Relaxed structures: Pnma PtGe(001) on I-42m Cu2ZnSiTe4(001)

5 cells of PtGe(001) on 3 of Cu2ZnSiTe4(001), with [100] along [100]; the film is strained by +3.4% and −3.8% in the plane and +0.4% along its normal. The learned potential PET-MAD placed the film on the substrate, for up to three pairs of terminations. DFT then relaxed up to 6 Å on each side of the interface, with the rest of the substrate held and the rest of the film rigid, and the same atoms of each slab alone.

The interface (24 Cu, 40 Ge, 40 Pt, 12 Si, 48 Te and 12 Zn atoms), relaxed in r2SCAN+rVV10:
176
Lattice="5.952 0 0 0 17.8561 0 0 0 48" pbc="T T F"
Cu 2.96 0.035 6.79
Cu 2.96 5.987 6.79
Cu 2.96 11.939 6.79
Te 4.754 1.608 6.926
Te 1.218 4.357 6.927
Te 4.754 7.56 6.926
Te 1.218 10.309 6.927
Te 4.754 13.512 6.926
Te 1.218 16.261 6.927
Zn 2.974 2.969 8.428
Zn 2.974 8.921 8.428
Zn 2.974 14.873 8.428
Si 5.948 -0.001 8.5
Si 5.948 5.951 8.5
Si 5.948 11.903 8.5
Te 1.46 1.437 10.028
Te 4.487 4.514 10.025
Te 1.46 7.389 10.028
Te 4.487 10.466 10.025
Te 1.46 13.341 10.028
Te 4.487 16.418 10.025
Cu 2.976 0 11.455
Cu 0 2.976 11.455
Cu 2.976 5.952 11.455
Cu 0 8.928 11.455
Cu 2.976 11.904 11.455
Cu 0 14.88 11.455
Te 4.416 1.536 12.881
Te 1.536 4.416 12.881
Te 4.416 7.488 12.881
Te 1.536 10.368 12.881
Te 4.416 13.44 12.881
Te 1.536 16.32 12.881
Zn 0 0 14.417
Si 2.976 2.976 14.417
Zn 0 5.952 14.417
Si 2.976 8.928 14.417
Zn 0 11.904 14.417
Si 2.976 14.88 14.417
Te 1.536 1.536 15.953
Te 4.416 4.416 15.953
Te 1.536 7.488 15.953
Te 4.416 10.368 15.953
Te 1.536 13.44 15.953
Te 4.416 16.32 15.953
Cu 2.976 0 17.378
Cu 0 2.976 17.378
Cu 2.976 5.952 17.378
Cu 0 8.928 17.378
Cu 2.976 11.904 17.378
Cu 0 14.88 17.378
Te 4.512 1.44 18.803
Te 1.44 4.512 18.803
Te 4.512 7.392 18.803
Te 1.44 10.464 18.803
Te 4.512 13.344 18.803
Te 1.44 16.416 18.803
Si 0 0 20.339
Zn 2.976 2.976 20.339
Si 0 5.952 20.339
Zn 2.976 8.928 20.339
Si 0 11.904 20.339
Zn 2.976 14.88 20.339
Te 1.44 1.44 21.875
Te 4.512 4.512 21.875
Te 1.44 7.392 21.875
Te 4.512 10.464 21.875
Te 1.44 13.344 21.875
Te 4.512 16.416 21.875
Cu 2.976 0 23.301
Cu 0 2.976 23.301
Cu 2.976 5.952 23.301
Cu 0 8.928 23.301
Cu 2.976 11.904 23.301
Cu 0 14.88 23.301
Te 4.413 1.529 24.711
Te 1.516 4.439 24.736
Te 1.525 10.373 24.724
Te 4.397 13.457 24.679
Te 1.559 16.299 24.712
Te 4.401 7.507 24.756
Zn 0.073 0.042 26.208
Zn 0.072 12.04 26.171
Si 2.946 2.948 26.261
Zn 0.078 6.091 26.285
Si 2.938 8.945 26.335
Si 2.991 14.858 26.297
Te 4.616 4.266 27.707
Te 4.486 10.539 27.68
Te 4.465 16.328 27.74
Te 1.745 1.327 27.849
Te 1.536 13.456 27.874
Te 1.579 7.439 28.023
Cu 5.919 2.498 29.178
Cu 0.058 9.11 29.231
Cu 0.111 15.029 29.535
Ge 4.128 0.877 30.05
Ge 4.046 7.916 30.087
Ge 3.513 11.394 30.134
Ge 3.41 4.407 30.158
Ge 3.715 15.177 30.247
Pt 1.964 13.373 30.731
Pt 2.062 2.39 30.773
Pt 2.044 6.397 30.871
Pt 2.072 9.47 30.865
Pt 1.955 16.881 30.914
Pt 4.883 13.185 31.325
Pt 4.893 2.847 31.524
Pt 4.883 5.983 31.496
Pt 4.929 9.872 31.551
Pt 4.918 16.899 31.583
Ge 0.853 4.402 31.972
Ge 0.839 11.483 31.976
Ge 0.69 0.834 32.068
Ge 0.561 7.921 32.071
Ge 0.725 15.077 32.097
Ge 3.025 2.565 33.136
Ge 3.058 13.306 33.087
Ge 3.056 6.189 33.179
Ge 3.059 9.714 33.175
Ge 3.064 16.902 33.177
Pt 4.91 0.881 33.847
Pt 4.939 11.602 33.829
Pt 4.921 4.396 33.91
Pt 4.877 7.96 33.888
Pt 4.893 15.025 33.851
Pt 1.909 0.8 34.524
Pt 1.937 4.365 34.455
Pt 1.896 7.957 34.542
Pt 1.953 11.521 34.463
Pt 1.939 15.1 34.493
Ge 0.08 2.616 35.222
Ge 0.077 6.168 35.214
Ge 0.062 9.784 35.193
Ge 0.101 13.31 35.216
Ge 0.049 16.875 35.183
Ge 3.766 0.822 36.205
Ge 3.766 4.393 36.205
Ge 3.766 7.964 36.205
Ge 3.766 11.535 36.205
Ge 3.766 15.107 36.205
Pt 1.908 2.591 36.893
Pt 1.908 6.163 36.893
Pt 1.908 9.734 36.893
Pt 1.908 13.305 36.893
Pt 1.908 16.876 36.893
Pt 4.867 2.604 37.556
Pt 4.867 6.175 37.556
Pt 4.867 9.746 37.556
Pt 4.867 13.317 37.556
Pt 4.867 16.889 37.556
Ge 0.77 0.81 38.241
Ge 0.77 4.381 38.241
Ge 0.77 7.953 38.241
Ge 0.77 11.524 38.241
Ge 0.77 15.095 38.241
Ge 3.063 2.6 39.323
Ge 3.063 6.171 39.323
Ge 3.063 9.743 39.323
Ge 3.063 13.314 39.323
Ge 3.063 16.885 39.323
Pt 4.875 0.817 39.897
Pt 4.875 4.388 39.897
Pt 4.875 7.959 39.897
Pt 4.875 11.53 39.897
Pt 4.875 15.101 39.897
Pt 1.824 0.814 40.521
Pt 1.824 4.385 40.521
Pt 1.824 7.956 40.521
Pt 1.824 11.528 40.521
Pt 1.824 15.099 40.521
Ge 0.097 2.602 41.219
Ge 0.097 6.173 41.219
Ge 0.097 9.745 41.219
Ge 0.097 13.316 41.219
Ge 0.097 16.887 41.219

The strained slab of Pnma PtGe(001) alone (40 Ge and 40 Pt atoms), relaxed in r2SCAN+rVV10:
80
Lattice="5.952 0 0 0 17.8561 0 0 0 25.6" pbc="T T F"
Ge 3.733 0.857 7.111
Ge 3.808 7.945 7.107
Ge 3.141 4.445 7.164
Ge 3.305 11.483 7.178
Ge 3.77 14.938 7.276
Pt 1.956 2.361 8.14
Pt 1.923 13.421 8.129
Pt 1.959 6.496 8.161
Pt 1.986 9.387 8.181
Pt 1.868 17.32 8.209
Pt 4.736 3.023 8.503
Pt 4.759 5.885 8.556
Pt 4.788 10.031 8.551
Pt 4.818 13.024 8.552
Pt 4.674 16.772 8.635
Ge 0.085 0.958 8.766
Ge 0.116 7.95 8.783
Ge 0.832 4.422 9.147
Ge 0.67 15.253 9.071
Ge 0.835 11.448 9.179
Ge 3.059 2.573 10.334
Ge 3.062 6.213 10.348
Ge 3.084 13.326 10.324
Ge 3.094 9.718 10.351
Ge 2.968 16.914 10.353
Pt 4.93 0.846 11.003
Pt 4.904 4.392 11.039
Pt 4.96 7.946 11.021
Pt 4.931 11.534 11.044
Pt 4.943 15.036 10.957
Pt 1.928 4.391 11.642
Pt 1.975 7.972 11.733
Pt 1.94 11.523 11.657
Pt 1.947 15.105 11.692
Pt 1.957 0.829 11.753
Ge 0.105 2.601 12.346
Ge 0.114 6.171 12.35
Ge 0.108 9.738 12.346
Ge 0.094 16.881 12.307
Ge 0.105 13.32 12.36
Ge 3.792 0.826 13.371
Ge 3.792 4.397 13.371
Ge 3.792 7.968 13.371
Ge 3.792 11.54 13.371
Ge 3.792 15.111 13.371
Pt 1.934 2.596 14.059
Pt 1.934 6.167 14.059
Pt 1.934 9.738 14.059
Pt 1.934 13.309 14.059
Pt 1.934 16.881 14.059
Pt 4.893 2.608 14.722
Pt 4.893 6.179 14.722
Pt 4.893 9.75 14.722
Pt 4.893 13.322 14.722
Pt 4.893 16.893 14.722
Ge 0.796 0.815 15.408
Ge 0.796 4.386 15.408
Ge 0.796 7.957 15.408
Ge 0.796 11.528 15.408
Ge 0.796 15.099 15.408
Ge 3.089 2.604 16.49
Ge 3.089 6.176 16.49
Ge 3.089 9.747 16.49
Ge 3.089 13.318 16.49
Ge 3.089 16.889 16.49
Pt 4.901 0.821 17.063
Pt 4.901 4.392 17.063
Pt 4.901 7.963 17.063
Pt 4.901 11.534 17.063
Pt 4.901 15.106 17.063
Pt 1.849 0.818 17.687
Pt 1.849 4.389 17.687
Pt 1.849 7.961 17.687
Pt 1.849 11.532 17.687
Pt 1.849 15.103 17.687
Ge 0.123 2.606 18.385
Ge 0.123 6.178 18.385
Ge 0.123 9.749 18.385
Ge 0.123 13.32 18.385
Ge 0.123 16.891 18.385
